Relaxed crystal structures

BeSiBN3 (Cc), relaxed in r2SCAN:
{"group": "Cc", "cell": {"a": 8.316, "b": 4.789, "c": 4.504, "beta": 89.83}, "sites": [["B", "4a", 0, 0.3401, 0], ["Si", "4a", 0.3287, 0.3228, -0.0013], ["Be", "4a", 0.6554, 0.3365, 0.0061], ["N", "4a", -0.0063, 0.3573, 0.3593], ["N", "4a", 0.341, 0.326, 0.3871], ["N", "4a", 0.6503, 0.3196, 0.3896]]}

Be2SiON2 (P63mc), relaxed in r2SCAN:
{"group": "P6_3mc", "cell": {"a": 8.461, "c": 4.593}, "sites": [["Be", "6c", 0.1065, 0.8935, 0.007], ["Be", "6c", 0.7818, 0.2182, -0.002], ["Si", "6c", 0.4448, 0.5552, -0.0038], ["O", "6c", 0.1077, 0.8923, 0.3822], ["N", "6c", 0.4449, 0.5551, 0.3736], ["N", "6c", 0.7798, 0.2202, 0.3788]]}
